Relaxed structures from a DFT study of one H atom on free-standing monolayer h-BN with a four-atom hole (one N and its three neighbours) whose 6 rim atoms are replaced by O

They can include metastable forms, forms that only their symmetry keeps from distorting, and reference structures, such as a clean host or a free molecule. Many lattices were held, and may come from another functional. Learned potentials proposed many of the starting structures, and made any amorphous part.

A sheet (33 B, 1 H, 29 N and 6 O atoms, net moment 1 μB), relaxed in r2SCAN+rVV10:
69
Lattice="14.9898 0 0 -7.4949 12.9816 0 0 0 14" pbc="T T F"
O 4.943 12.902 5.649
N 4.991 -0.001 5.684
N 7.495 0.007 5.684
N 9.999 -0.001 5.68
B 3.711 0.676 5.682
B 6.24 0.725 5.681
B 8.75 0.725 5.68
B 11.279 0.676 5.667
N 3.685 2.132 5.68
N 11.305 2.132 5.67
N 6.231 2.166 5.676
N 8.759 2.166 5.674
O -1.202 2.258 5.676
O 1.202 2.258 5.68
B 0 2.925 5.682
B 2.437 2.883 5.682
B 4.959 2.868 5.679
B 7.495 2.887 5.674
B 10.031 2.868 5.672
B 12.553 2.883 5.675
N -2.49 4.331 5.681
N 2.49 4.331 5.688
N 4.987 4.321 5.68
N 7.495 4.332 5.672
N 10.002 4.321 5.674
N 0 4.361 5.69
B 3.743 5.049 5.688
B 11.247 5.049 5.679
B -1.25 5.067 5.689
B 1.251 5.067 5.694
B 6.243 5.055 5.677
B 8.746 5.055 5.674
N -3.749 6.495 5.683
N -1.25 6.503 5.696
N 1.25 6.503 5.703
N 3.749 6.495 5.696
N 6.251 6.509 5.679
N 8.739 6.509 5.675
B -2.499 7.216 5.691
B 0 7.221 5.704
B 2.499 7.216 5.704
B 4.998 7.222 5.688
B 9.992 7.222 5.679
B 7.495 7.26 5.677
N -4.994 8.667 5.681
N -2.492 8.655 5.693
N 0 8.66 5.709
N 2.493 8.655 5.706
N 4.994 8.667 5.687
N 7.495 8.731 5.676
B -3.736 9.372 5.687
B -1.246 9.379 5.7
B 1.246 9.379 5.706
B 3.736 9.372 5.694
B 6.221 9.437 5.675
B 8.769 9.437 5.679
O -6.145 10.819 5.681
N -3.722 10.809 5.687
N -1.242 10.821 5.696
N 1.242 10.821 5.699
N 3.722 10.809 5.685
O 6.146 10.819 5.66
B -4.966 11.527 5.684
B -2.486 11.539 5.689
B 0 11.546 5.693
B 2.486 11.539 5.689
B 4.967 11.527 5.666
O -4.943 12.901 5.683
H 5.11 12.101 8.351

A sheet (33 B, 1 H, 29 N and 6 O atoms, net moment 1 μB), relaxed in r2SCAN+rVV10:
69
Lattice="14.9898 0 0 -7.4949 12.9816 0 0 0 14" pbc="T T F"
N 7.494 0.002 6.233
B 3.71 0.671 6.22
B 6.239 0.72 6.229
B 8.748 0.72 6.225
B 11.278 0.671 6.213
N 3.684 2.127 6.217
N 11.304 2.127 6.212
N 6.23 2.161 6.221
N 8.757 2.161 6.219
O -1.204 2.253 6.207
O 1.201 2.253 6.208
B -0.001 2.92 6.217
B 2.436 2.878 6.218
B 4.958 2.863 6.22
B 7.494 2.882 6.219
B 10.029 2.863 6.217
B 12.552 2.878 6.215
N -2.492 4.326 6.227
N 2.489 4.326 6.229
N 4.986 4.316 6.222
N 7.494 4.327 6.218
N 10.001 4.316 6.22
N -0.001 4.356 6.234
B 3.742 5.044 6.228
B 6.242 5.05 6.22
B 8.745 5.05 6.22
B 11.245 5.044 6.227
B -1.252 5.062 6.237
B 1.249 5.062 6.238
N -1.252 6.498 6.248
N 1.249 6.498 6.248
N 3.748 6.49 6.233
N 6.25 6.505 6.22
N 8.737 6.504 6.221
N 11.239 6.49 6.235
B -2.501 7.211 6.246
B 2.498 7.211 6.242
B 4.997 7.218 6.226
B 9.99 7.218 6.23
B 7.494 7.255 6.219
N 2.491 8.65 6.244
N -4.995 8.662 6.232
N 4.993 8.662 6.225
N 7.494 8.726 6.216
B -3.738 9.368 6.242
B 1.245 9.374 6.249
B 3.735 9.367 6.232
B 6.219 9.432 6.214
B 8.768 9.432 6.22
O -6.146 10.814 6.215
N -3.724 10.804 6.24
N 1.241 10.815 6.244
N 3.721 10.804 6.228
O 6.144 10.814 6.204
B -4.968 11.522 6.223
B -2.487 11.534 6.241
B -0.001 11.541 6.243
B 2.484 11.534 6.232
B 4.965 11.522 6.212
O -4.944 12.896 6.214
O 4.941 12.896 6.203
N -2.505 12.975 6.231
N 2.502 12.976 6.224
B -0.001 7.215 6.252
N -2.494 8.649 6.252
N -0.001 8.654 6.257
B -1.248 9.374 6.254
N -1.243 10.815 6.25
H -0.001 -0.001 7.797

A sheet (33 B, 1 H, 29 N and 6 O atoms, net moment 1 μB), relaxed in r2SCAN+rVV10:
69
Lattice="14.9898 0 0 -7.4949 12.9816 0 0 0 14" pbc="T T F"
B 11.229 0.727 6.7
N 2.496 12.979 7.034
B 8.753 0.719 7.118
O -1.223 2.227 7.149
N 8.751 2.168 7.116
N 11.29 2.162 7.077
B 10.023 2.876 7.146
B 2.484 11.562 7.137
N 7.492 0.004 7.188
H 13.307 0.448 7.241
B 3.71 0.669 7.221
B 6.24 0.72 7.199
N 3.677 2.125 7.205
O 1.189 2.246 7.178
N 6.225 2.162 7.183
B -0.009 2.915 7.183
B 2.431 2.874 7.199
B 4.956 2.861 7.199
B 7.494 2.881 7.166
B 12.511 2.895 7.159
N -2.495 4.336 7.237
N -0.011 4.347 7.226
N 2.482 4.321 7.214
N 4.98 4.315 7.209
N 7.489 4.33 7.204
N 9.996 4.328 7.22
B 3.738 5.041 7.218
B 6.24 5.047 7.219
B -1.258 5.066 7.249
B 1.244 5.058 7.23
B 8.741 5.052 7.228
B 11.239 5.052 7.245
N 1.248 6.496 7.247
N 3.746 6.489 7.228
N 6.248 6.504 7.241
B 2.498 7.214 7.233
B 4.996 7.213 7.237
N 2.498 8.655 7.221
N 4.996 8.662 7.239
B 1.25 9.384 7.232
B 3.74 9.374 7.206
N -1.24 10.817 7.249
N 1.249 10.822 7.209
N 3.738 10.819 7.165
B -2.483 11.535 7.248
B 0.003 11.546 7.213
B 4.992 11.471 7.246
O -4.947 12.894 7.237
N -2.506 12.975 7.226
N -3.751 6.497 7.275
N -1.25 6.501 7.274
N 8.737 6.507 7.257
B -2.5 7.215 7.281
B 0 7.219 7.263
B 7.495 7.247 7.256
B 9.99 7.219 7.273
N -4.993 8.664 7.282
N -2.49 8.653 7.285
N 0.004 8.658 7.262
N 7.5 8.719 7.27
B -3.734 9.368 7.279
B -1.243 9.378 7.268
B 6.231 9.407 7.268
B 8.774 9.43 7.273
O -6.146 10.814 7.262
N -3.722 10.804 7.266
O 6.167 10.8 7.3
B -4.963 11.519 7.255
O 4.987 12.888 7.293

A sheet (33 B, 1 H, 29 N and 6 O atoms, net moment 1 μB), relaxed in r2SCAN+rVV10:
69
Lattice="14.9898 0 0 -7.4949 12.9816 0 0 0 14" pbc="T T F"
B 3.709 0.663 5.714
B 6.238 0.712 5.714
B 8.748 0.712 5.716
B 11.277 0.663 5.717
N 3.683 2.119 5.72
N 11.303 2.119 5.72
O -1.204 2.245 5.721
O 1.201 2.245 5.72
N 6.229 2.153 5.722
N 8.757 2.153 5.723
B -0.002 2.912 5.71
B 2.435 2.87 5.714
B 4.957 2.855 5.719
B 7.493 2.874 5.722
B 10.029 2.855 5.719
B 12.551 2.87 5.714
N -2.492 4.318 5.699
N -0.002 4.348 5.678
N 2.489 4.318 5.701
N 4.986 4.308 5.714
N 7.493 4.319 5.718
N 10.001 4.308 5.712
B 3.742 5.036 5.702
B 6.242 5.042 5.713
B 8.745 5.042 5.712
B 11.244 5.036 5.7
B -1.253 5.054 5.682
B 1.249 5.054 5.683
N -1.252 6.49 5.671
N 1.249 6.49 5.673
N 3.748 6.482 5.692
N 6.249 6.496 5.705
N 8.737 6.496 5.703
N 11.239 6.481 5.687
B -2.502 7.203 5.676
B -0.002 7.207 5.67
B 2.498 7.203 5.681
B 4.996 7.209 5.697
B 7.493 7.247 5.703
B 9.99 7.209 5.692
N -2.494 8.641 5.674
N -0.002 8.646 5.67
N 2.491 8.642 5.68
N -4.996 8.654 5.687
N 4.992 8.654 5.694
N 7.493 8.718 5.7
B -3.738 9.359 5.682
B -1.248 9.366 5.675
B 1.245 9.366 5.679
B 3.735 9.359 5.69
B 6.219 9.424 5.7
B 8.768 9.424 5.696
O -6.147 10.806 5.7
N -3.724 10.795 5.688
N -1.244 10.807 5.685
N 1.24 10.807 5.69
N 3.721 10.795 5.697
O 6.143 10.806 5.706
B -4.968 11.514 5.7
B -2.488 11.525 5.694
B -0.002 11.532 5.695
B 2.484 11.525 5.7
B 4.965 11.514 5.707
O -4.945 12.888 5.711
O 4.941 12.888 5.715
N -2.505 12.967 5.709
N -0.002 12.975 5.71
N 2.502 12.967 5.713
H 0.019 3.365 8.33

A sheet (33 B, 1 H, 29 N and 6 O atoms, net moment 1 μB), relaxed in r2SCAN+rVV10:
69
Lattice="14.9898 0 0 -7.4949 12.9816 0 0 0 14" pbc="T T F"
N 7.484 0.004 5.927
B 3.7 0.673 5.917
B 6.23 0.722 5.923
B 8.739 0.722 5.92
B 11.268 0.673 5.896
N 3.674 2.129 5.91
N 11.294 2.129 5.9
N 6.22 2.163 5.916
N 8.748 2.163 5.914
O -1.213 2.255 5.888
O 1.192 2.255 5.893
B -0.01 2.922 5.892
B 2.426 2.88 5.901
B 4.949 2.865 5.911
B 7.484 2.884 5.914
B 10.02 2.865 5.908
B 12.542 2.88 5.895
N 2.48 4.327 5.905
N 4.977 4.317 5.908
N 7.484 4.329 5.912
N 9.992 4.317 5.908
N 12.489 4.328 5.899
N -0.011 4.358 5.897
B 3.733 5.046 5.909
B 11.236 5.046 5.907
B -1.261 5.064 5.902
B 1.24 5.064 5.904
B 6.233 5.052 5.911
B 8.736 5.052 5.911
N -1.261 6.5 5.912
N 1.24 6.5 5.913
N 3.738 6.492 5.912
N 6.24 6.506 5.911
N 8.728 6.506 5.912
N 11.23 6.492 5.913
B -2.51 7.213 5.917
B -0.011 7.217 5.918
B 2.489 7.213 5.916
B 4.987 7.219 5.913
B 9.981 7.219 5.914
B 7.484 7.257 5.911
N -2.503 8.651 5.926
N -0.011 8.656 5.929
N 2.482 8.651 5.924
N 4.983 8.664 5.914
N 7.484 8.728 5.909
N 9.985 8.664 5.919
B -3.747 9.369 5.926
B -1.257 9.376 5.931
B 1.236 9.376 5.929
B 3.726 9.369 5.918
B 6.21 9.434 5.905
B 8.759 9.434 5.915
O -6.156 10.816 5.917
N -3.733 10.805 5.93
N -1.253 10.817 5.934
N 1.231 10.817 5.932
N 3.712 10.805 5.914
O 6.134 10.816 5.888
B -4.977 11.524 5.922
B -2.497 11.535 5.931
B -0.011 11.542 5.932
B 2.475 11.535 5.921
B 4.956 11.523 5.892
O -4.953 12.898 5.917
O 4.932 12.897 5.873
N -2.514 12.977 5.925
N 2.493 12.977 5.915
H 13.909 0.418 8.127
